Relaxed structures from a DFT study of interstitial F in amorphous Ga-Zn oxide (Ga:Zn = 1:2)

They can include metastable forms and reference structures, such as a clean host or a free molecule. Learned potentials proposed many of the starting structures, and made any amorphous part.

A periodic cell (FGa24O84Zn48, charge -1), relaxed in r2SCAN:
157
Lattice="12.6149 0 0 0 12.6149 0 0 0 12.6149" pbc="T T T"
Zn 6.287 1.254 0.204
Zn 4.049 5.867 0.265
Ga 1.15 7.083 0.257
O 4.662 12.611 0.601
O 11.21 0.539 0.663
O 1.47 0.028 0.862
Zn 11.981 2.379 0.869
O 1.022 3.381 0.886
Zn 6.588 4.077 0.918
O 8.276 0.733 1.036
O 8.574 4.462 1.051
Zn 10.53 6.779 1.078
O 4.285 9.245 1.056
O 12.306 7.552 1.233
O 9.102 8.068 1.152
O 5.507 5.514 1.388
O 2.486 6.624 1.417
Ga 8.116 11.488 1.5
Ga 3.11 0.244 1.584
Zn 4.962 10.832 1.737
Zn 12.489 12.569 1.907
O 6.317 2.36 2.129
Zn 3.247 8.355 2.321
O 3.218 1.896 2.488
O 6.592 11.32 2.514
Ga 1.602 2.848 2.559
O 9.35 10.674 2.576
O 0.003 1.923 2.745
Zn 8.737 5.106 2.838
Ga 9.389 8.797 2.79
O 3.282 11.517 2.824
Zn 8.067 1.917 2.93
Ga 0.057 8.316 2.859
O 1.613 9.208 3.022
O 10.257 6.269 3.086
Zn 5.179 5.626 3.233
Ga 4.904 2.242 3.296
Zn 2.14 6.028 3.284
O 11.124 8.991 3.494
O 1.691 4.246 3.741
O 3.801 6.983 3.694
O 12.448 11.859 3.663
Zn 10.793 10.926 3.817
O 7.107 5.724 3.869
O 8.883 3.481 4.042
Zn 1.54 10.882 4.012
O 4.69 3.887 4.099
O 0.432 6.871 4.078
O 8.543 0.584 4.181
Zn 6.996 12.078 4.212
O 5.316 0.734 4.42
O 8.442 8.512 4.394
Zn 12.365 1.012 4.465
Ga 11.349 6.163 4.546
Zn 3.967 11.937 4.565
Ga 7.235 7.243 4.886
O 11.612 4.355 5.024
Ga 10.183 3.195 5.348
Ga 0.805 3.888 5.325
Zn 3.798 8.098 5.265
O 0.993 2.087 5.424
O 3.928 10.094 5.377
Zn 7.639 4.43 5.456
O 2.257 12.275 5.475
O 10.927 1.542 5.721
O 5.753 7.958 5.702
Zn 9.428 0.195 5.827
Zn 0.709 7.956 5.766
O 0.692 9.876 5.804
O 7.265 11.04 5.84
O 10.341 10.998 5.753
Ga 4.684 3.758 5.941
Zn 8.77 9.777 5.913
O 11.191 7.107 6.136
Zn 5.718 9.905 6.093
O 6.423 3.078 6.191
Zn 5.38 1.189 6.32
O 3.731 2.257 6.342
O 7.647 6.226 6.457
O 2.416 7.419 6.457
Ga 2.209 1.221 6.602
Zn 2.441 10.686 6.692
O 9.204 3.748 6.839
O 1.333 4.743 6.82
O 4.453 5.361 6.757
Ga 11.882 10.573 6.76
Zn 9.296 7.007 7.1
Ga 2.735 5.842 7.297
Zn 5.846 6.634 7.316
Zn 12.037 1.472 7.442
Zn 7.836 2.405 7.42
O 8.55 0.543 7.542
O 12.579 12.116 7.556
O 8.737 8.825 7.651
O 5.768 0.364 7.909
Zn 7.157 11.643 7.859
F 2.9 12.585 7.934
O 1.228 2.004 8.05
O 5.826 10.133 8.005
Zn 11.709 7.37 8.05
O 11.429 9.367 8.085
O 2.747 9.704 8.301
Zn 10.086 4.234 8.621
O 10.653 2.05 8.733
Zn 1.109 3.932 8.709
O 10.11 6.289 8.681
O 5.366 7.725 8.824
Ga 4.443 9.373 8.896
Zn 7.161 8.875 8.977
Ga 9.783 9.816 9.05
Ga 9.541 0.649 9.127
O 2.653 5.354 9.089
O 10.393 11.607 9.066
O 7.173 2.438 9.199
Ga 5.666 1.371 9.427
O 11.89 4.278 9.406
O 8.036 10.624 9.414
Ga 12.166 11.882 9.369
O 4.179 2.394 9.541
O 0.255 7.243 9.548
Zn 2.442 1.54 9.626
Zn 2.318 10.843 9.774
O 5.907 5.064 9.921
Zn 4.14 4.261 10.072
Zn 11.897 2.522 10.331
Zn 2.173 6.827 10.315
Ga 7.109 3.793 10.413
O 8.82 4.508 10.412
Zn 9.288 6.817 10.353
O 0.469 10.686 10.403
O 12.26 0.648 10.547
Zn 12.401 8.89 10.5
O 1.3 2.922 10.575
Zn 11.996 5.785 10.571
Zn 5.826 6.871 10.593
O 10.255 8.821 10.6
O 4.161 10.12 10.607
O 7.609 7.777 10.678
O 2.647 12.53 10.694
O 6.031 0.253 10.893
O 8.942 0.618 10.857
Zn 7.632 11.723 10.95
O 4.022 7.069 11.316
Zn 4.386 11.961 11.353
O 1.592 8.378 11.643
O 0.999 5.643 11.713
Zn 0.959 12.56 11.692
O 10.511 5.96 11.909
O 6.742 2.958 12.001
Ga 1.82 3.963 11.964
O 3.589 4.224 11.959
Zn 3.558 8.857 11.971
Zn 8.686 8.925 12.032
O 10.566 2.813 12.147
Ga 9.535 4.37 12.12
Ga 9.695 1.075 12.438
O 7.972 10.655 12.496

A periodic cell (FGa24O84Zn48, charge -1), relaxed in HSE06:
157
Lattice="12.6149 0 0 0 12.6149 0 0 0 12.6149" pbc="T T T"
Zn 6.285 1.257 0.202
Zn 4.042 5.859 0.263
Ga 1.151 7.082 0.258
O 4.656 12.608 0.594
O 11.193 0.547 0.679
O 1.478 0.027 0.853
Zn 11.963 2.387 0.884
O 1.018 3.374 0.879
Zn 6.593 4.073 0.927
O 8.275 0.73 1.029
O 8.575 4.47 1.055
Zn 10.531 6.785 1.083
O 4.29 9.24 1.064
O 12.307 7.56 1.222
O 9.098 8.068 1.163
O 5.503 5.509 1.382
O 2.478 6.624 1.418
Ga 8.116 11.493 1.501
Ga 3.111 0.246 1.578
Zn 4.961 10.835 1.734
Zn 12.498 12.574 1.891
O 6.316 2.357 2.14
Zn 3.237 8.356 2.319
O 3.22 1.896 2.48
Ga 1.606 2.85 2.545
O 6.597 11.313 2.512
O 9.348 10.679 2.575
O 0.014 1.925 2.742
Zn 8.743 5.107 2.846
Ga 0.05 8.314 2.848
Ga 9.379 8.811 2.789
O 3.282 11.522 2.813
Zn 8.067 1.921 2.939
O 1.599 9.211 3.014
O 10.274 6.249 3.088
Zn 5.183 5.63 3.225
Ga 4.901 2.239 3.298
Zn 2.135 6.027 3.284
O 11.118 8.986 3.478
O 12.44 11.864 3.646
O 1.688 4.239 3.733
O 3.797 6.983 3.69
Zn 10.8 10.914 3.817
O 7.108 5.732 3.872
Zn 1.521 10.882 4.012
O 8.889 3.487 4.055
O 4.692 3.883 4.096
O 0.428 6.876 4.063
O 8.53 0.588 4.189
Zn 6.992 12.077 4.21
O 5.304 0.732 4.423
O 8.443 8.509 4.392
Zn 12.364 1.016 4.454
Ga 11.359 6.16 4.546
Zn 3.948 11.937 4.555
Ga 7.236 7.245 4.885
O 11.617 4.355 5.029
Ga 0.807 3.88 5.316
Zn 3.797 8.091 5.266
O 0.983 2.084 5.433
Ga 10.187 3.2 5.357
O 3.931 10.093 5.374
Zn 7.645 4.432 5.461
O 2.247 12.275 5.47
O 10.926 1.547 5.712
O 5.755 7.953 5.699
Zn 9.432 0.198 5.824
Zn 0.695 7.952 5.762
O 0.684 9.876 5.809
O 7.26 11.032 5.836
O 10.347 10.998 5.752
Ga 4.683 3.765 5.934
Zn 8.77 9.781 5.913
O 11.219 7.101 6.14
Zn 5.714 9.897 6.102
O 6.419 3.091 6.196
Zn 5.371 1.211 6.321
O 3.723 2.271 6.33
O 7.654 6.232 6.45
O 2.405 7.409 6.449
Ga 2.212 1.224 6.594
Zn 2.444 10.676 6.682
O 9.209 3.746 6.845
O 1.342 4.731 6.807
O 4.446 5.361 6.755
Ga 11.88 10.573 6.766
Zn 9.298 7.013 7.104
Ga 2.728 5.838 7.29
Zn 5.841 6.633 7.307
Zn 12.044 1.46 7.434
Zn 7.833 2.407 7.427
O 8.562 0.549 7.545
O 12.573 12.107 7.57
O 8.744 8.829 7.654
Zn 7.156 11.649 7.848
O 5.789 0.387 7.903
F 2.924 12.591 7.907
O 1.235 1.997 8.045
O 5.825 10.14 8.01
Zn 11.692 7.382 8.079
O 11.422 9.372 8.085
O 2.765 9.702 8.297
Zn 10.084 4.24 8.632
O 10.668 2.035 8.732
Zn 1.108 3.929 8.699
O 10.1 6.294 8.686
O 5.387 7.738 8.818
Ga 4.452 9.375 8.9
Zn 7.17 8.886 8.981
Ga 9.551 0.644 9.126
O 2.646 5.359 9.079
Ga 9.784 9.819 9.056
O 10.397 11.604 9.077
O 7.172 2.449 9.204
Ga 5.676 1.374 9.428
O 11.889 4.274 9.405
O 8.043 10.634 9.408
Ga 12.164 11.879 9.379
O 4.188 2.39 9.546
Zn 2.45 1.541 9.623
O 0.244 7.247 9.572
Zn 2.32 10.817 9.781
O 5.905 5.059 9.932
Zn 4.138 4.257 10.076
Zn 11.909 2.509 10.318
Zn 2.168 6.822 10.321
Ga 7.107 3.794 10.42
O 8.815 4.506 10.424
Zn 9.293 6.827 10.365
O 0.47 10.683 10.405
Zn 12.394 8.89 10.531
O 12.266 0.638 10.557
O 1.301 2.924 10.57
Zn 11.999 5.773 10.58
Zn 5.829 6.87 10.583
O 10.253 8.828 10.604
O 4.161 10.112 10.607
O 7.612 7.783 10.684
O 2.651 12.52 10.674
O 6.035 0.252 10.887
O 8.956 0.62 10.854
Zn 7.646 11.728 10.95
O 4.024 7.064 11.312
Zn 4.389 11.964 11.342
O 0.998 5.641 11.722
O 1.596 8.376 11.655
Zn 0.976 12.527 11.682
O 10.506 5.957 11.914
O 6.73 2.962 12.002
Ga 1.811 3.959 11.96
O 3.573 4.223 11.957
Zn 3.573 8.846 11.977
Zn 8.666 8.927 12.046
Ga 9.53 4.372 12.126
O 10.553 2.817 12.162
Ga 9.693 1.078 12.438
O 7.972 10.662 12.5
